Relaxed structures from a DFT study of HCO adsorbed on Mo(110)

They can include metastable forms and reference structures, such as a clean host or a free molecule. Learned potentials proposed many of the starting structures, and made any amorphous part.

A slab (CHMo64O), relaxed in rev-vdW-DF2 with the first 32 atoms held:
67
Lattice="10.9074 0 0 -3.6358 10.2836 0 0 0 22.5" pbc="T T F"
Mo 0 0 6
Mo 2.727 0 6
Mo 5.454 0 6
Mo 8.181 0 6
Mo -0.909 2.571 6
Mo 1.818 2.571 6
Mo 4.545 2.571 6
Mo 7.272 2.571 6
Mo -1.818 5.142 6
Mo 0.909 5.142 6
Mo 3.636 5.142 6
Mo 6.363 5.142 6
Mo -2.727 7.713 6
Mo 0 7.713 6
Mo 2.727 7.713 6
Mo 5.454 7.713 6
Mo 0.909 1.285 8.226
Mo 3.636 1.285 8.226
Mo 6.363 1.285 8.226
Mo 9.089 1.285 8.226
Mo 0 3.856 8.226
Mo 2.727 3.856 8.226
Mo 5.454 3.856 8.226
Mo 8.181 3.856 8.226
Mo -0.909 6.427 8.226
Mo 1.818 6.427 8.226
Mo 4.545 6.427 8.226
Mo 7.272 6.427 8.226
Mo -1.818 8.998 8.226
Mo 0.909 8.998 8.226
Mo 3.636 8.998 8.226
Mo 6.363 8.998 8.226
Mo 1.786 2.543 10.419
Mo 5.473 7.725 10.44
Mo 5.45 0.004 10.453
Mo 8.176 0.005 10.468
Mo 4.525 2.574 10.469
Mo 7.261 2.578 10.462
Mo 9.99 2.568 10.46
Mo -1.816 5.143 10.462
Mo 0.918 5.13 10.481
Mo 3.636 5.149 10.477
Mo 6.355 5.147 10.47
Mo -2.718 7.711 10.461
Mo 0.01 7.703 10.458
Mo 2.744 7.703 10.488
Mo -0.908 10.277 10.459
Mo 7.264 10.276 10.46
Mo 0.895 1.291 12.584
Mo 3.643 1.28 12.599
Mo 6.34 1.321 12.596
Mo 9.097 1.289 12.6
Mo 2.688 3.744 12.639
Mo -0.02 3.852 12.608
Mo 5.445 3.905 12.637
Mo 8.173 3.863 12.595
Mo -0.877 6.416 12.602
Mo 7.274 6.438 12.606
Mo -1.814 9 12.591
Mo 0.931 8.976 12.595
Mo 6.365 8.992 12.593
Mo 3.636 9.06 12.578
Mo 1.796 6.467 12.678
Mo 4.628 6.458 12.688
C 3.842 4.767 14.111
O 3.273 6.08 14.198
H 4.231 4.465 15.099

A slab (CHMo64O), relaxed in rev-vdW-DF2 with the first 32 atoms held:
67
Lattice="10.9074 0 0 -3.6358 10.2836 0 0 0 22.5" pbc="T T F"
Mo 0 0 6
Mo 2.727 0 6
Mo 5.454 0 6
Mo 8.181 0 6
Mo -0.909 2.571 6
Mo 1.818 2.571 6
Mo 4.545 2.571 6
Mo 7.272 2.571 6
Mo -1.818 5.142 6
Mo 0.909 5.142 6
Mo 3.636 5.142 6
Mo 6.363 5.142 6
Mo -2.727 7.713 6
Mo 0 7.713 6
Mo 2.727 7.713 6
Mo 5.454 7.713 6
Mo 0.909 1.285 8.226
Mo 3.636 1.285 8.226
Mo 6.363 1.285 8.226
Mo 9.089 1.285 8.226
Mo 0 3.856 8.226
Mo 2.727 3.856 8.226
Mo 5.454 3.856 8.226
Mo 8.181 3.856 8.226
Mo -0.909 6.427 8.226
Mo 1.818 6.427 8.226
Mo 4.545 6.427 8.226
Mo 7.272 6.427 8.226
Mo -1.818 8.998 8.226
Mo 0.909 8.998 8.226
Mo 3.636 8.998 8.226
Mo 6.363 8.998 8.226
Mo 4.531 2.557 10.449
Mo -2.718 7.73 10.448
Mo 2.728 7.712 10.449
Mo -0.001 0.002 10.462
Mo 2.727 0 10.464
Mo -0.91 2.572 10.454
Mo 1.815 2.572 10.462
Mo 7.263 2.569 10.47
Mo 0.91 5.143 10.454
Mo 3.644 5.134 10.476
Mo 6.364 5.141 10.48
Mo -1.819 5.151 10.47
Mo 0.005 7.713 10.464
Mo 5.464 7.707 10.477
Mo 1.819 10.279 10.464
Mo 4.545 10.282 10.454
Mo 0.917 1.28 12.602
Mo 3.638 1.301 12.595
Mo 6.369 1.265 12.597
Mo 9.084 1.292 12.599
Mo 2.694 3.845 12.596
Mo 8.194 3.847 12.648
Mo -0.008 3.86 12.599
Mo -0.886 6.428 12.597
Mo 1.847 6.416 12.605
Mo 4.495 6.464 12.629
Mo -1.831 8.991 12.595
Mo 0.913 8.996 12.592
Mo 3.657 8.975 12.605
Mo 6.364 9.033 12.596
Mo 5.443 3.79 12.656
Mo 7.33 6.459 12.657
C 6.925 4.743 14.146
O 5.78 5.554 14.084
H 7.191 4.555 15.2
